Relaxed point defects in Al2GeTe (P-4m2)

Each is one defect in a periodic cell, named by the atoms that it adds and removes. Nearby atoms may have rearranged, and its site needn't be the most stable one. Unless it was free, the lattice is the bulk crystal's, which may come from another functional.

Ge in place of one Te atom (Al48Ge25Te23, charge -2), relaxed in r2SCAN:
96
Lattice="0 8.4514 11.972 8.4514 -12.6771 0 8.4514 12.6771 0" pbc="T T T"
Ge 8.448 -12.63 0.039
Ge 8.445 -8.501 0.034
Ge 4.222 -4.223 0.003
Ge 8.444 -4.232 0.003
Ge 12.678 -4.231 0.004
Ge 8.442 0.005 0.005
Ge 12.684 0.005 0.004
Ge 4.224 0.05 0.037
Ge 4.225 4.175 0.036
Ge 8.442 4.219 -0.001
Ge 8.448 8.453 0.002
Al 8.48 -6.363 1.242
Al 4.2 -2.092 1.242
Al 4.2 6.315 1.241
Al 8.479 10.583 1.243
Al 8.442 -2.114 1.256
Al 12.689 -2.113 1.257
Al 8.422 2.113 1.28
Al 12.709 2.115 1.277
Al 8.441 6.335 1.253
Al 12.689 6.335 1.254
Al 8.68 -10.565 1.419
Al 3.999 2.113 1.42
Te 10.563 -6.358 3.002
Te 6.348 -6.348 2.993
Te 6.327 -2.109 2.995
Te 10.563 -2.111 2.993
Ge 2.112 2.114 2.996
Te 6.309 2.111 2.987
Te 10.566 2.109 2.994
Te 14.817 2.11 2.984
Te 6.327 6.332 2.994
Te 10.563 6.33 2.992
Te 6.349 10.569 2.997
Te 10.563 10.582 3.003
Al 2.111 0.221 4.558
Al 2.111 4.005 4.558
Al 10.56 -4.252 4.711
Al 6.338 -4.229 4.724
Al 6.309 0.022 4.744
Al 10.563 0 4.739
Al 6.308 4.199 4.741
Al 10.565 4.217 4.736
Al 14.819 4.197 4.74
Al 6.334 8.449 4.725
Al 10.562 8.472 4.707
Al 6.364 12.701 4.744
Ge 8.451 -4.224 5.99
Ge 4.166 -0.007 5.957
Ge 8.44 -0.003 5.987
Ge 12.683 -0.004 5.988
Ge 0.053 4.232 5.956
Ge 4.167 4.234 5.954
Ge 8.442 4.225 5.982
Ge 12.687 4.225 5.983
Ge 4.217 8.453 5.989
Ge 8.452 8.452 5.986
Ge 12.67 8.453 5.985
Ge 8.506 12.672 5.956
Al 8.46 -6.357 7.224
Al 4.229 2.115 7.194
Al 8.453 2.113 7.242
Al 12.679 2.112 7.242
Al 4.22 6.321 7.223
Al 8.449 6.335 7.239
Al 12.685 6.337 7.238
Al 8.45 10.582 7.223
Al 12.682 10.582 7.225
Al 8.449 14.792 7.196
Al 8.462 -2.113 7.252
Al 4.218 10.564 7.253
Te 6.34 -2.114 8.986
Te 10.564 -2.113 8.998
Te 6.331 2.111 8.97
Te 10.565 2.107 8.986
Te 2.113 6.34 8.982
Te 6.335 6.336 8.979
Te 10.566 6.339 8.982
Te 14.792 6.339 8.98
Te 6.337 10.561 8.985
Te 10.564 10.561 8.975
Te 6.344 14.785 8.973
Te 10.564 14.782 8.968
Al 6.361 0.001 10.729
Al 6.335 4.218 10.709
Al 10.562 4.22 10.718
Al 6.312 8.45 10.734
Al 10.564 8.455 10.725
Al 14.814 8.451 10.735
Al 6.311 12.675 10.731
Al 10.56 12.681 10.712
Al 6.337 16.896 10.708
Al 10.562 16.891 10.704
Al 10.562 0.004 10.76
Al 2.11 8.439 10.757
Ge 12.678 12.672 11.968
